Relaxed structures from a DFT study of the reaction O-H* + SiH(NMe2)3 → O-SiH(NMe2)2* + HNMe2 (first ligand exchange) on hydroxylated α-Al2O3(0001), with 15.3 bridging OH per nm²

They can include metastable forms and reference structures, such as a clean host or a free molecule. Learned potentials proposed many of the starting structures, and made any amorphous part.

A slab (Al49C6H40N3O84Si), relaxed in r2SCAN+rVV10 with the first 35 atoms held:
183
Lattice="12.5758 0 0 -6.2879 10.891 0 0 0 27.5" pbc="T T F"
Al 0.001 0 6
Al 8.085 1.556 6
Al 3.594 3.112 6
Al -0.897 4.668 6
Al 7.187 6.224 6
Al 2.696 7.78 6
Al -1.796 9.335 6
O 11.002 0.59 6.137
O 1.299 1.069 6.137
O 3.871 1.453 6.137
O 6.511 2.146 6.137
O 9.383 2.625 6.137
O -0.621 3.009 6.137
O 2.019 3.702 6.137
O 4.892 4.181 6.137
O 7.464 4.565 6.137
O -2.472 5.258 6.137
O 0.401 5.737 6.137
O 2.972 6.121 6.137
O 5.612 6.814 6.137
O -4.091 7.293 6.137
O -1.519 7.677 6.137
O 1.121 8.369 6.137
O 3.994 8.848 6.137
O 6.565 9.233 6.137
O -3.37 9.925 6.137
O -0.498 10.404 6.137
O 2.074 10.789 6.137
Al 5.391 1.038 7.002
Al 0.899 2.594 7.002
Al 8.984 4.149 7.002
Al 4.492 5.705 7.002
Al 0.001 7.261 7.002
Al -4.491 8.817 7.002
Al 3.594 10.373 7.002
Al 2.695 0.519 7.281
Al 10.78 2.075 7.281
Al 6.289 3.631 7.281
Al 1.797 5.187 7.281
Al -2.694 6.743 7.281
Al 5.39 8.298 7.281
Al 0.899 9.854 7.28
O 4.275 0.065 8.281
O 6.789 0.559 8.278
O 9.599 0.933 8.278
O -0.216 1.621 8.282
O 2.297 2.115 8.278
O 5.106 2.488 8.278
O 7.869 3.177 8.28
O 10.383 3.671 8.278
O 0.615 4.044 8.279
O 3.376 4.732 8.28
O 5.89 5.227 8.279
O 8.7 5.601 8.279
O -1.114 6.288 8.28
O 1.399 6.782 8.277
O 4.208 7.155 8.278
O 6.969 7.844 8.282
O -3.093 8.338 8.278
O -0.284 8.712 8.278
O 2.478 9.401 8.278
O 4.993 9.895 8.278
O -4.775 10.268 8.28
Al 8.087 1.555 9.149
Al 3.594 3.11 9.149
Al -0.895 4.667 9.15
Al 7.187 6.222 9.152
Al 2.696 7.779 9.15
Al -1.796 9.333 9.151
Al -6.287 10.888 9.153
Al 5.388 1.038 9.61
Al 0.896 2.593 9.612
Al 8.981 4.151 9.61
Al 4.488 5.706 9.612
Al -0.002 7.261 9.61
Al -4.496 8.818 9.613
Al 3.592 10.372 9.61
O 8.361 0.123 10.461
O 11.185 0.478 10.471
O 1.112 0.964 10.469
O 3.869 1.676 10.463
O 6.695 2.035 10.465
O 9.197 2.522 10.465
O -0.621 3.232 10.466
O 2.2 3.588 10.471
O 4.706 4.074 10.462
O 7.463 4.79 10.462
O -2.288 5.145 10.468
O 0.214 5.633 10.467
O 2.97 6.342 10.465
O 5.792 6.701 10.475
O 8.298 7.188 10.467
O -1.522 7.899 10.463
O 1.304 8.255 10.462
O 3.805 8.743 10.459
O 6.563 9.455 10.466
O -3.187 9.812 10.47
O -0.685 10.299 10.465
Al 2.697 0.517 11.386
Al 10.781 2.072 11.386
Al 6.291 3.631 11.38
Al 1.796 5.186 11.396
Al -2.693 6.741 11.386
Al 5.383 8.295 11.397
Al 0.9 9.852 11.379
Al 12.557 0.017 11.726
Al 8.061 1.577 11.718
Al 3.574 3.13 11.718
Al -0.921 4.687 11.719
Al 7.164 6.248 11.724
Al 2.67 7.793 11.719
Al -1.816 9.354 11.725
O 6.931 0.446 12.603
H 4.83 0.595 12.644
O 9.6 1.104 12.571
O -0.423 1.538 12.635
O 2.454 1.999 12.617
O 5.117 2.653 12.562
O 7.662 3.097 12.629
O -2.043 3.553 12.614
H 8.415 3.712 12.648
O 0.614 4.218 12.583
O 3.175 4.652 12.613
O 6.044 5.108 12.606
H 3.913 5.285 12.636
O 8.707 5.766 12.568
O -1.318 6.208 12.63
O 1.562 6.662 12.627
H -0.563 6.82 12.646
O 4.204 7.351 12.593
O 6.765 7.766 12.634
O -2.938 8.221 12.614
O -0.271 8.875 12.56
O 2.274 9.329 12.608
O 5.138 9.78 12.601
H 3.033 9.937 12.611
O -4.765 10.434 12.571
O -2.216 10.877 12.629
H 0.328 2.155 12.663
H 7.515 8.384 12.653
H 7.313 0.156 13.434
H 2.869 1.698 13.429
H -1.626 3.268 13.431
H 6.449 4.813 13.425
H -2.533 7.929 13.435
H 5.483 9.461 13.438
H 9.752 1.404 13.467
H 5.306 2.892 13.469
H 0.744 4.571 13.464
H 8.875 6.033 13.471
H 1.995 6.415 13.456
H 4.277 7.71 13.486
H -0.076 9.083 13.473
H -4.601 10.698 13.475
H 4.211 4.697 14.752
H 2.863 10.284 14.805
H 4.966 6.265 14.978
H 4.568 10.675 15.008
H 1.997 4.329 15.123
H 1.489 8.344 15.234
C 4.272 5.555 15.426
C 3.718 10.162 15.47
N 2.947 6.137 15.564
N 4.012 8.739 15.642
H 0.935 5.577 15.825
C 1.935 5.136 15.864
Si 2.612 7.765 16.008
H 6.075 8.968 16.008
H 4.682 5.21 16.39
H 3.509 10.659 16.431
C 5.179 8.579 16.505
H 5.36 7.53 16.737
H 2.061 4.685 16.86
H 0.738 9.38 17.327
H 5.062 9.121 17.456
N 2.069 7.797 17.642
H 3.323 6.233 18.24
C 1.208 8.841 18.152
C 2.686 7.001 18.68
H 0.409 8.419 18.776
H 1.754 9.572 18.767
H 1.926 6.498 19.293
H 3.306 7.607 19.357

A slab (Al49C6H40N3O84Si), relaxed in r2SCAN+rVV10 with the first 35 atoms held:
183
Lattice="12.5758 0 0 -6.2879 10.891 0 0 0 27.5" pbc="T T F"
Al 0.001 0 6
Al 8.085 1.556 6
Al 3.594 3.112 6
Al -0.897 4.668 6
Al 7.187 6.224 6
Al 2.696 7.78 6
Al -1.796 9.335 6
O 11.002 0.59 6.137
O 1.299 1.069 6.137
O 3.871 1.453 6.137
O 6.511 2.146 6.137
O 9.383 2.625 6.137
O -0.621 3.009 6.137
O 2.019 3.702 6.137
O 4.892 4.181 6.137
O 7.464 4.565 6.137
O -2.472 5.258 6.137
O 0.401 5.737 6.137
O 2.972 6.121 6.137
O 5.612 6.814 6.137
O -4.091 7.293 6.137
O -1.519 7.677 6.137
O 1.121 8.369 6.137
O 3.994 8.848 6.137
O 6.565 9.233 6.137
O -3.37 9.925 6.137
O -0.498 10.404 6.137
O 2.074 10.789 6.137
Al 5.391 1.038 7.002
Al 0.899 2.594 7.002
Al 8.984 4.149 7.002
Al 4.492 5.705 7.002
Al 0.001 7.261 7.002
Al -4.491 8.817 7.002
Al 3.594 10.373 7.002
Al 2.696 0.519 7.281
Al 10.78 2.075 7.281
Al 6.289 3.631 7.281
Al 1.797 5.187 7.281
Al -2.694 6.743 7.28
Al 5.39 8.298 7.281
Al 0.899 9.854 7.281
O 4.275 0.065 8.281
O 6.789 0.559 8.279
O 9.598 0.933 8.279
O -0.216 1.621 8.28
O 2.298 2.115 8.279
O 5.107 2.488 8.278
O 7.868 3.177 8.281
O 10.382 3.671 8.278
O 0.615 4.044 8.278
O 3.376 4.733 8.281
O 5.89 5.227 8.277
O 8.699 5.601 8.278
O -1.115 6.288 8.28
O 1.398 6.782 8.277
O 4.207 7.156 8.279
O 6.97 7.845 8.28
O -3.092 8.339 8.278
O -0.283 8.712 8.278
O 2.479 9.401 8.28
O 4.992 9.894 8.278
O -4.775 10.268 8.279
Al -0.896 4.666 9.149
Al 7.187 6.223 9.147
Al 8.086 1.554 9.151
Al 3.595 3.111 9.15
Al 2.695 7.778 9.152
Al -1.794 9.333 9.151
Al -6.287 10.89 9.15
Al 5.388 1.038 9.611
Al 0.897 2.595 9.611
Al 8.981 4.15 9.61
Al 4.485 5.707 9.612
Al -0.001 7.26 9.612
Al -4.493 8.819 9.61
Al 3.591 10.372 9.611
O 8.361 0.121 10.465
O 11.185 0.477 10.469
O 1.113 0.965 10.467
O 3.87 1.677 10.464
O 6.695 2.034 10.469
O 9.196 2.521 10.467
O -0.624 3.23 10.461
O 2.199 3.588 10.474
O 4.708 4.075 10.461
O 7.462 4.789 10.462
O -2.291 5.143 10.469
O 0.214 5.628 10.462
O 2.967 6.345 10.465
O 5.795 6.702 10.467
O 8.298 7.19 10.463
O -1.522 7.901 10.461
O 1.306 8.259 10.465
O 3.808 8.744 10.467
O 6.564 9.456 10.464
O -3.187 9.813 10.47
O -0.685 10.3 10.467
Al 2.697 0.519 11.384
Al 10.779 2.072 11.384
Al 6.291 3.63 11.385
Al 1.794 5.183 11.406
Al -2.693 6.741 11.383
Al 5.39 8.298 11.387
Al 0.9 9.853 11.387
Al 12.556 0.02 11.722
Al 8.063 1.576 11.723
Al 3.574 3.134 11.718
Al -0.915 4.682 11.715
Al 7.163 6.244 11.714
Al 2.673 7.798 11.724
Al -1.817 9.356 11.725
O 6.938 0.444 12.61
H 4.827 0.597 12.649
O 9.605 1.102 12.572
O -0.417 1.545 12.623
O 2.455 2.001 12.62
H 0.332 2.165 12.632
O 5.114 2.657 12.568
O 7.664 3.098 12.63
O -2.039 3.554 12.616
O 0.613 4.223 12.589
O 3.182 4.661 12.609
O 6.043 5.111 12.61
H 3.927 5.284 12.634
O 8.7 5.776 12.573
O -1.313 6.213 12.611
O 1.534 6.675 12.597
H -0.553 6.82 12.631
O 4.216 7.323 12.568
O 6.766 7.764 12.629
O -2.937 8.221 12.618
H 7.518 8.38 12.649
O -0.275 8.879 12.562
O 2.273 9.321 12.629
O 5.145 9.778 12.612
O -4.766 10.437 12.569
O -2.218 10.879 12.629
H 8.417 3.713 12.656
H 3.026 9.936 12.654
H 7.326 0.155 13.439
H 2.875 1.691 13.426
H -1.622 3.258 13.43
H 6.452 4.826 13.43
H -2.524 7.934 13.437
H 5.546 9.484 13.434
H 9.762 1.381 13.473
H 5.283 2.928 13.47
H 0.685 4.488 13.515
H 8.81 6.118 13.46
H 1.837 6.416 13.47
H 4.378 7.58 13.475
H -0.091 9.091 13.476
H -4.598 10.699 13.473
H -2.096 5.436 14.569
H 2.455 3.73 14.755
H 0.245 2.512 14.958
H 0.267 6.974 15.331
H 2.604 5.316 15.498
C -2.595 5.417 15.54
H -3.397 6.176 15.532
C 2.157 4.326 15.621
N 0.706 4.428 15.708
H 9.487 4.439 15.655
C 0.074 3.127 15.85
H -1.002 3.243 15.99
Si 0.023 5.892 16.323
H 2.586 3.879 16.53
N -1.655 5.684 16.605
H 0.467 2.573 16.716
H 0.675 8.421 17.313
N 0.85 6.381 17.742
C -2.26 5.711 17.918
H -3.061 6.462 17.968
H -2.705 4.74 18.18
C 0.902 7.765 18.156
H 1.152 4.423 18.41
H 1.903 8.024 18.525
H -1.517 5.96 18.675
C 1.244 5.448 18.773
H 0.187 7.989 18.963
H 2.288 5.61 19.073
H 0.626 5.541 19.679

A slab (Al49C6H40N3O84Si), relaxed in r2SCAN+rVV10 with the first 35 atoms held:
183
Lattice="12.5758 0 0 -6.2879 10.891 0 0 0 27.5" pbc="T T F"
Al 0.001 0 6
Al 8.085 1.556 6
Al 3.594 3.112 6
Al -0.897 4.668 6
Al 7.187 6.224 6
Al 2.696 7.78 6
Al -1.796 9.335 6
O 11.002 0.59 6.137
O 1.299 1.069 6.137
O 3.871 1.453 6.137
O 6.511 2.146 6.137
O 9.383 2.625 6.137
O -0.621 3.009 6.137
O 2.019 3.702 6.137
O 4.892 4.181 6.137
O 7.464 4.565 6.137
O -2.472 5.258 6.137
O 0.401 5.737 6.137
O 2.972 6.121 6.137
O 5.612 6.814 6.137
O -4.091 7.293 6.137
O -1.519 7.677 6.137
O 1.121 8.369 6.137
O 3.994 8.848 6.137
O 6.565 9.233 6.137
O -3.37 9.925 6.137
O -0.498 10.404 6.137
O 2.074 10.789 6.137
Al 5.391 1.038 7.002
Al 0.899 2.594 7.002
Al 8.984 4.149 7.002
Al 4.492 5.705 7.002
Al 0.001 7.261 7.002
Al -4.491 8.817 7.002
Al 3.594 10.373 7.002
Al 2.696 0.519 7.281
Al 10.78 2.075 7.281
Al 6.289 3.631 7.281
Al 1.797 5.187 7.28
Al -2.694 6.743 7.281
Al 5.39 8.298 7.281
Al 0.899 9.854 7.28
O 4.275 0.066 8.28
O 6.789 0.559 8.278
O 9.598 0.933 8.279
O -0.216 1.621 8.281
O 2.297 2.115 8.279
O 5.106 2.489 8.279
O 7.869 3.177 8.281
O 10.382 3.671 8.278
O 0.615 4.044 8.279
O 3.377 4.733 8.28
O 5.891 5.227 8.278
O 8.699 5.601 8.279
O -1.115 6.288 8.279
O 1.399 6.781 8.275
O 4.208 7.156 8.279
O 6.97 7.845 8.281
O -3.093 8.339 8.278
O -0.284 8.712 8.277
O 2.48 9.401 8.279
O 4.993 9.895 8.278
O -4.775 10.268 8.28
Al -0.896 4.667 9.15
Al 2.695 7.778 9.148
Al 8.086 1.555 9.151
Al 3.594 3.111 9.15
Al 7.188 6.222 9.152
Al -1.795 9.333 9.151
Al -6.286 10.89 9.152
Al 5.387 1.038 9.611
Al 0.896 2.595 9.612
Al 8.981 4.15 9.611
Al 4.488 5.706 9.611
Al -0.003 7.261 9.611
Al -4.494 8.818 9.612
Al 3.591 10.373 9.61
O 8.36 0.122 10.462
O 11.185 0.477 10.47
O 1.112 0.965 10.468
O 3.869 1.677 10.464
O 6.695 2.034 10.467
O 9.196 2.52 10.467
O -0.624 3.232 10.463
O 2.202 3.589 10.471
O 4.707 4.076 10.465
O 7.463 4.789 10.465
O -2.289 5.145 10.468
O 0.213 5.632 10.465
O 2.969 6.343 10.463
O 5.796 6.7 10.47
O 8.298 7.189 10.468
O -1.524 7.899 10.46
O 1.307 8.258 10.457
O 3.809 8.742 10.463
O 6.564 9.456 10.465
O -3.188 9.812 10.471
O -0.687 10.299 10.463
Al 2.697 0.518 11.387
Al 10.78 2.073 11.387
Al 6.29 3.629 11.384
Al 1.796 5.185 11.395
Al -2.693 6.741 11.386
Al 5.39 8.297 11.387
Al 0.898 9.852 11.379
Al 12.555 0.021 11.724
Al 8.061 1.575 11.724
Al 3.573 3.131 11.72
Al -0.922 4.687 11.719
Al 7.165 6.245 11.724
Al 2.672 7.795 11.716
Al -1.818 9.355 11.725
O -0.271 8.878 12.546
O 6.932 0.444 12.603
H 4.829 0.593 12.65
O 9.603 1.097 12.57
O -0.423 1.542 12.631
O 2.452 2 12.617
O 5.115 2.656 12.566
O 7.663 3.097 12.63
O -2.045 3.554 12.611
H 8.419 3.709 12.649
O 0.616 4.213 12.57
O 3.176 4.653 12.622
O 6.045 5.109 12.618
H 3.92 5.279 12.634
O 8.707 5.768 12.569
O -1.318 6.208 12.63
O 1.547 6.668 12.604
H -0.561 6.819 12.64
O 4.214 7.323 12.565
O 6.764 7.766 12.631
O -2.937 8.22 12.617
O 2.28 9.327 12.609
O 5.141 9.779 12.61
H 3.033 9.942 12.609
O -4.768 10.435 12.57
O -2.218 10.876 12.631
H 0.328 2.159 12.655
H 7.516 8.382 12.652
H 7.293 0.157 13.444
H 2.866 1.7 13.43
H -1.642 3.267 13.434
H 6.465 4.809 13.428
H -2.529 7.927 13.435
H 5.535 9.488 13.436
H 9.768 1.361 13.475
H 5.285 2.916 13.471
H 0.757 4.511 13.468
H 8.874 6.035 13.472
H 1.895 6.445 13.475
H 4.374 7.57 13.476
H -0.062 9.039 13.466
H -4.602 10.699 13.475
H 2.173 4.368 14.866
H 4.205 5.672 14.949
H 0.928 8.311 14.856
H 2.756 9.877 14.879
H 0.681 4.998 15.63
C 1.765 4.912 15.728
N 2.368 6.231 15.822
C 3.818 6.171 15.846
H 4.265 9.679 15.78
H 4.239 7.176 15.893
C 3.185 9.878 15.882
H -1.135 8.612 16.001
Si 1.48 7.687 16.078
H 3.085 10.884 16.314
H 1.97 4.307 16.624
H 4.182 5.615 16.723
N 2.53 8.888 16.71
H -1.977 7.251 16.759
C -1.15 7.963 16.879
N 0.111 7.266 17.018
H -1.374 8.588 17.754
H 4.15 8.467 18.019
C 3.093 8.775 18.037
H -0.623 5.593 18.07
H 1.116 5.882 18.222
C 0.146 6.373 18.154
H 2.54 8.039 18.625
H 3.039 9.733 18.568
H -0.032 6.907 19.098

A slab (Al49C6H40N3O84Si), relaxed in r2SCAN+rVV10 with the first 35 atoms held:
183
Lattice="12.5758 0 0 -6.2879 10.891 0 0 0 27.5" pbc="T T F"
Al 0.001 0 6
Al 8.085 1.556 6
Al 3.594 3.112 6
Al -0.897 4.668 6
Al 7.187 6.224 6
Al 2.696 7.78 6
Al -1.796 9.335 6
O 11.002 0.59 6.137
O 1.299 1.069 6.137
O 3.871 1.453 6.137
O 6.511 2.146 6.137
O 9.383 2.625 6.137
O -0.621 3.009 6.137
O 2.019 3.702 6.137
O 4.892 4.181 6.137
O 7.464 4.565 6.137
O -2.472 5.258 6.137
O 0.401 5.737 6.137
O 2.972 6.121 6.137
O 5.612 6.814 6.137
O -4.091 7.293 6.137
O -1.519 7.677 6.137
O 1.121 8.369 6.137
O 3.994 8.848 6.137
O 6.565 9.233 6.137
O -3.37 9.925 6.137
O -0.498 10.404 6.137
O 2.074 10.788 6.137
Al 5.39 1.038 7.002
Al 0.899 2.594 7.002
Al 8.984 4.149 7.002
Al 4.492 5.705 7.002
Al 0.001 7.261 7.002
Al -4.49 8.817 7.002
Al 3.594 10.373 7.002
Al 2.695 0.519 7.28
Al 10.78 2.075 7.281
Al 6.289 3.631 7.28
Al 1.797 5.187 7.281
Al -2.694 6.742 7.281
Al 5.39 8.298 7.281
Al 0.899 9.854 7.281
O 4.275 0.066 8.28
O 6.789 0.56 8.277
O 9.598 0.932 8.279
O -0.216 1.621 8.281
O 2.297 2.115 8.276
O 5.106 2.489 8.278
O 7.869 3.177 8.28
O 10.382 3.671 8.278
O 0.614 4.044 8.278
O 3.377 4.734 8.279
O 5.891 5.227 8.277
O 8.7 5.601 8.279
O -1.115 6.289 8.281
O 1.399 6.783 8.279
O 4.208 7.156 8.28
O 6.971 7.845 8.281
O -3.092 8.339 8.279
O -0.283 8.712 8.279
O 2.479 9.4 8.282
O 4.992 9.894 8.279
O -4.775 10.268 8.279
Al 8.087 1.555 9.15
Al 3.593 3.111 9.148
Al -1.793 9.335 9.148
Al -0.896 4.666 9.153
Al 7.188 6.222 9.151
Al 2.696 7.778 9.154
Al -6.287 10.89 9.152
Al 5.387 1.04 9.61
Al 0.896 2.595 9.612
Al 8.982 4.15 9.611
Al 4.488 5.707 9.61
Al -0.002 7.26 9.612
Al -4.494 8.818 9.611
Al 3.591 10.371 9.612
O 8.361 0.121 10.464
O 11.185 0.476 10.469
O 1.111 0.965 10.466
O 3.868 1.676 10.461
O 6.697 2.033 10.467
O 9.198 2.52 10.466
O -0.624 3.231 10.463
O 2.204 3.59 10.463
O 4.708 4.075 10.462
O 7.464 4.789 10.461
O -2.289 5.144 10.47
O 0.211 5.629 10.464
O 2.967 6.345 10.462
O 5.797 6.701 10.468
O 8.3 7.189 10.467
O -1.518 7.903 10.466
O 1.3 8.26 10.471
O 3.805 8.742 10.469
O 6.563 9.455 10.466
O -3.188 9.815 10.467
O -0.684 10.304 10.464
Al 2.694 0.521 11.387
Al 10.782 2.073 11.386
Al 6.291 3.63 11.382
Al 1.794 5.186 11.393
Al -2.692 6.741 11.386
Al 5.39 8.295 11.389
Al 0.899 9.854 11.385
Al 12.553 0.018 11.724
Al 8.065 1.578 11.72
Al 3.574 3.133 11.715
Al -0.918 4.685 11.726
Al 7.166 6.243 11.721
Al 2.669 7.791 11.728
Al -1.823 9.358 11.715
O 6.948 0.444 12.62
H 4.814 0.612 12.642
O 9.605 1.1 12.569
O -0.422 1.54 12.629
O 2.448 2.006 12.608
H 0.331 2.156 12.648
O 5.117 2.65 12.559
O 7.663 3.098 12.628
O -2.041 3.553 12.615
O 0.624 4.209 12.564
O 3.175 4.657 12.61
O 6.045 5.107 12.607
H 3.908 5.296 12.617
O 8.707 5.767 12.569
O -1.321 6.211 12.623
O 1.54 6.666 12.597
H -0.556 6.812 12.64
O 4.216 7.315 12.564
O 6.764 7.763 12.632
O -2.941 8.223 12.611
O -0.287 8.905 12.59
O 2.276 9.321 12.63
O 5.141 9.775 12.612
H 3.033 9.931 12.643
O -4.769 10.437 12.57
O -2.22 10.88 12.626
H 8.416 3.713 12.652
H 7.517 8.378 12.654
H 7.381 0.157 13.428
H 2.834 1.731 13.443
H -1.633 3.264 13.436
H 6.448 4.812 13.426
H -2.528 7.936 13.429
H 5.537 9.484 13.437
H 9.771 1.373 13.471
H 5.304 2.874 13.469
H 0.837 4.396 13.479
H 8.867 6.04 13.472
H 1.819 6.417 13.488
H 4.38 7.542 13.479
H -0.188 9.309 13.453
H -4.604 10.704 13.474
H 4.152 4.437 14.624
H 0.192 7.547 14.634
H 2.524 8.285 14.939
H 1.623 3.907 15.33
H -0.34 6.031 15.35
H 5.247 5.564 15.433
C 0.294 6.906 15.514
C 4.663 4.638 15.567
N 1.683 6.506 15.685
H 5.381 3.829 15.77
C 2.582 7.639 15.825
H 3.609 7.289 15.942
Si 2.026 4.94 16.325
H -0.092 7.447 16.391
N 3.699 4.75 16.64
H 2.336 8.258 16.702
H 0.974 2.605 17.392
N 1.069 4.668 17.719
C 4.291 5.027 17.929
H 4.83 5.987 17.943
C 0.767 3.331 18.18
H 5.012 4.245 18.201
H 1.05 6.677 18.302
H -0.293 3.242 18.452
H 3.522 5.058 18.702
C 0.753 5.699 18.682
H -0.325 5.728 18.893
H 1.36 3.05 19.063
H 1.269 5.541 19.641

A slab (Al49C4H33N2O84Si), relaxed in r2SCAN+rVV10 with the first 35 atoms held:
173
Lattice="12.5758 0 0 -6.2879 10.891 0 0 0 27.5" pbc="T T F"
Al 0.001 0 6
Al 8.085 1.556 6
Al 3.594 3.112 6
Al -0.897 4.668 6
Al 7.187 6.224 6
Al 2.696 7.78 6
Al -1.796 9.335 6
O 11.002 0.59 6.137
O 1.299 1.069 6.137
O 3.871 1.453 6.137
O 6.511 2.146 6.137
O 9.383 2.625 6.137
O -0.621 3.009 6.137
O 2.019 3.702 6.137
O 4.892 4.181 6.137
O 7.464 4.565 6.137
O -2.472 5.258 6.137
O 0.401 5.737 6.137
O 2.972 6.121 6.137
O 5.612 6.814 6.137
O -4.091 7.293 6.137
O -1.519 7.677 6.137
O 1.121 8.369 6.137
O 3.994 8.848 6.137
O 6.565 9.233 6.137
O -3.37 9.925 6.137
O -0.498 10.404 6.137
O 2.074 10.789 6.137
Al 5.391 1.038 7.002
Al 0.899 2.594 7.002
Al 8.984 4.149 7.002
Al 4.492 5.705 7.002
Al 0.001 7.261 7.002
Al -4.491 8.817 7.002
Al 3.594 10.373 7.002
Al 2.696 0.519 7.28
Al 10.78 2.075 7.281
Al 6.289 3.631 7.282
Al 1.797 5.187 7.281
Al -2.694 6.743 7.28
Al 5.39 8.299 7.282
Al 0.899 9.855 7.281
O 4.275 0.065 8.278
O 6.79 0.559 8.278
O 9.599 0.933 8.28
O -0.215 1.621 8.28
O 2.299 2.114 8.275
O 5.107 2.488 8.278
O 7.869 3.177 8.282
O 10.382 3.671 8.276
O 0.616 4.046 8.279
O 3.377 4.736 8.285
O 5.89 5.226 8.276
O 8.7 5.601 8.279
O -1.113 6.287 8.279
O 1.401 6.783 8.278
O 4.203 7.153 8.287
O 6.968 7.845 8.279
O -3.094 8.339 8.275
O -0.282 8.711 8.278
O 2.478 9.402 8.279
O 4.992 9.894 8.278
O -4.775 10.269 8.279
Al 3.596 3.109 9.149
Al -0.897 4.666 9.148
Al 7.185 6.221 9.148
Al 0.002 0 9.151
Al 8.087 1.554 9.154
Al 2.691 7.784 9.153
Al -1.797 9.333 9.152
Al 5.391 1.036 9.611
Al 0.899 2.594 9.609
Al 8.982 4.149 9.61
Al 4.483 5.706 9.617
Al -0.001 7.265 9.61
Al -4.493 8.82 9.61
Al 3.592 10.374 9.612
O -1.531 7.893 10.45
O 8.363 0.121 10.465
O 11.188 0.479 10.469
O 1.114 0.966 10.466
O 3.874 1.675 10.462
O 6.698 2.034 10.468
O 9.199 2.522 10.468
O -0.624 3.234 10.453
O 2.211 3.583 10.46
O 4.711 4.075 10.464
O 7.465 4.789 10.465
O -2.286 5.144 10.469
O 0.222 5.644 10.475
O 2.952 6.339 10.493
O 5.797 6.7 10.463
O 8.295 7.188 10.462
O 1.313 8.254 10.466
O 3.808 8.74 10.462
O 6.565 9.458 10.463
O -3.186 9.813 10.467
O -0.686 10.297 10.46
Al 2.701 0.516 11.385
Al 10.783 2.078 11.384
Al 6.294 3.628 11.386
Al 1.798 5.163 11.401
Al -2.702 6.741 11.375
Al 5.394 8.301 11.382
Al 0.898 9.854 11.388
Al 12.557 0.025 11.724
Al 8.067 1.574 11.729
Al 3.58 3.127 11.717
Al -0.906 4.686 11.716
Al 7.162 6.245 11.718
Al 2.675 7.788 11.725
Al -1.808 9.355 11.727
O 0.636 4.213 12.536
H -0.593 6.879 12.525
O 4.234 7.322 12.536
O -0.264 8.895 12.522
O 6.935 0.448 12.598
O 9.612 1.106 12.57
O -0.415 1.551 12.627
O 2.457 1.999 12.615
H 0.337 2.169 12.639
O 5.119 2.657 12.569
O 7.667 3.1 12.63
O -2.03 3.565 12.618
O 3.18 4.652 12.612
O 6.045 5.112 12.615
H 3.923 5.279 12.627
O 8.706 5.772 12.572
O -1.307 6.225 12.617
O 6.769 7.768 12.625
O -2.944 8.224 12.6
H 7.521 8.384 12.641
O 2.285 9.316 12.624
O 5.142 9.783 12.608
H 3.042 9.927 12.644
O -4.767 10.437 12.57
O -2.22 10.877 12.627
H 4.834 0.584 12.652
H 8.421 3.714 12.652
O 1.572 6.7 12.752
H 7.257 0.129 13.443
H 2.878 1.698 13.424
H -1.609 3.261 13.426
H 0.875 4.462 13.449
H 6.458 4.819 13.431
H -2.57 7.973 13.447
H 0.052 8.735 13.433
H 5.528 9.483 13.434
H 9.773 1.369 13.476
H 5.283 2.925 13.472
H 8.844 6.076 13.469
H 4.399 7.484 13.464
H -4.6 10.705 13.473
Si 1.581 6.725 14.38
H -0.931 5.154 14.879
H 2.943 7.018 14.887
H -1.304 7.126 14.936
N 0.59 8.03 15.005
N 1.164 5.182 15.07
H 2.252 9.299 15.222
H 3.202 4.711 15.295
H 2.11 3.33 15.371
H -0.203 3.635 15.401
H -1.303 8.829 15.417
C -0.148 4.728 15.505
C -0.765 7.876 15.515
H 0.69 10.046 15.582
C 2.231 4.382 15.66
C 1.28 9.125 15.679
H -0.354 4.967 16.557
H -0.791 7.586 16.574
H 2.222 4.439 16.758
H 1.416 8.935 16.754
